Relaxed surfaces of Sr3BAsO3 (P63/mmc)

Miller indices refer to the conventional cell with roughly a = 5.3 Å, c = 13.1 Å. A slab's termination, or an adsorbate's site, needn't be the most stable one. Unless it was free, the lattice is the bulk crystal's, which may come from another functional.

A (11-24) slab (16 As, 16 B, 48 O and 48 Sr atoms), relaxed in r2SCAN+rVV10 with the first 56 atoms held:
128
Lattice="9.119 0 0 0 16.6635 0 0 0 31.5331" pbc="T T F"
As 4.559 3.342 12.706
Sr 0 7.507 12.706
O 4.7 7.507 12.706
B 6.079 7.507 12.706
As 4.559 11.673 12.706
Sr 0 15.839 12.706
B 3.04 15.839 12.706
O 4.419 15.839 12.706
Sr 7.599 4.375 13.549
Sr 1.52 12.706 13.549
O 6.769 6.753 13.632
O 2.35 15.084 13.632
O 2.209 6.599 13.821
O 6.91 14.93 13.821
Sr 6.079 0.645 13.904
Sr 3.04 8.977 13.904
As 0 1.678 14.746
O 0.141 5.844 14.746
B 1.52 5.844 14.746
Sr 4.559 5.844 14.746
As 0 10.01 14.746
Sr 4.559 14.176 14.746
B 7.599 14.176 14.746
O 8.978 14.176 14.746
Sr 3.04 2.711 15.589
Sr 6.079 11.043 15.589
O 2.209 5.089 15.672
O 6.91 13.421 15.672
O 6.769 4.935 15.861
Sr 7.599 7.313 15.944
O 2.35 13.267 15.861
Sr 1.52 15.645 15.944
As 4.559 0.015 16.787
Sr 0 4.181 16.787
O 4.7 4.181 16.787
B 6.079 4.181 16.787
As 4.559 8.346 16.787
Sr 0 12.512 16.787
B 3.04 12.512 16.787
O 4.419 12.512 16.787
Sr 7.599 1.048 17.629
Sr 1.52 9.38 17.629
O 6.769 3.426 17.712
O 2.35 11.758 17.712
O 2.209 3.272 17.901
O 6.91 11.604 17.901
Sr 3.04 5.65 17.985
Sr 6.079 13.982 17.985
O 0.141 2.517 18.827
B 1.52 2.517 18.827
Sr 4.559 2.517 18.827
As 0 6.683 18.827
Sr 4.559 10.849 18.827
B 7.599 10.849 18.827
O 8.978 10.849 18.827
As 0 15.015 18.827
O 1.916 2.842 7.49
O 7.203 11.173 7.49
Sr 2.736 5.018 7.773
Sr 6.383 13.349 7.773
B 2.731 2.411 8.52
B 6.388 10.742 8.52
Sr 9.038 2.411 8.757
O 3.944 3.004 8.764
Sr 0.081 10.743 8.757
O 5.175 11.336 8.764
As 4.844 6.619 8.895
As 4.275 14.951 8.895
O 2.2 1.521 9.442
O 6.919 9.853 9.442
Sr 7.599 7.508 9.58
Sr 1.52 15.84 9.58
O 6.878 1.729 9.793
O 2.241 10.06 9.793
Sr 5.847 3.954 9.897
Sr 3.272 12.286 9.897
Sr 4.56 0.844 10.452
As 0.12 4.927 10.532
Sr 4.558 9.176 10.452
As 8.999 13.258 10.532
O 8.926 0.794 10.611
O 0.193 9.126 10.611
B 7.541 0.884 10.665
B 1.578 9.216 10.665
Sr 3.077 6.075 11.513
Sr 6.042 14.407 11.513
O 6.861 0.119 11.579
O 2.258 8.451 11.579
Sr 1.587 2.27 11.845
O 6.795 8.252 11.792
Sr 7.532 10.602 11.845
O 2.324 16.584 11.792
O 2.235 1.773 19.741
Sr 6.146 7.754 19.688
O 6.884 10.104 19.741
Sr 2.973 16.086 19.688
O 6.818 1.573 19.954
Sr 7.636 3.949 20.02
O 2.301 9.905 19.954
Sr 1.483 12.281 20.02
B 6.138 0.809 20.868
O 4.752 0.899 20.922
B 2.981 9.141 20.868
O 4.367 9.231 20.922
As 4.68 5.098 21.001
As 4.439 13.43 21.001
Sr 9.118 0.849 21.081
Sr 0.001 9.18 21.081
Sr 1.287 6.07 21.636
Sr 7.832 14.402 21.636
O 2.319 8.296 21.74
O 6.8 16.628 21.74
Sr 3.04 2.516 21.953
Sr 6.079 10.848 21.953
O 2.36 0.172 22.091
O 6.759 8.503 22.091
As 0.284 3.405 22.638
As 8.835 11.737 22.638
O 8.503 7.02 22.769
Sr 4.479 7.613 22.776
O 0.616 15.352 22.769
Sr 4.64 15.945 22.776
B 7.29 7.614 23.013
B 1.829 15.946 23.013
Sr 7.295 5.007 23.76
Sr 1.824 13.339 23.76
O 6.475 7.183 24.043
O 2.644 15.515 24.043
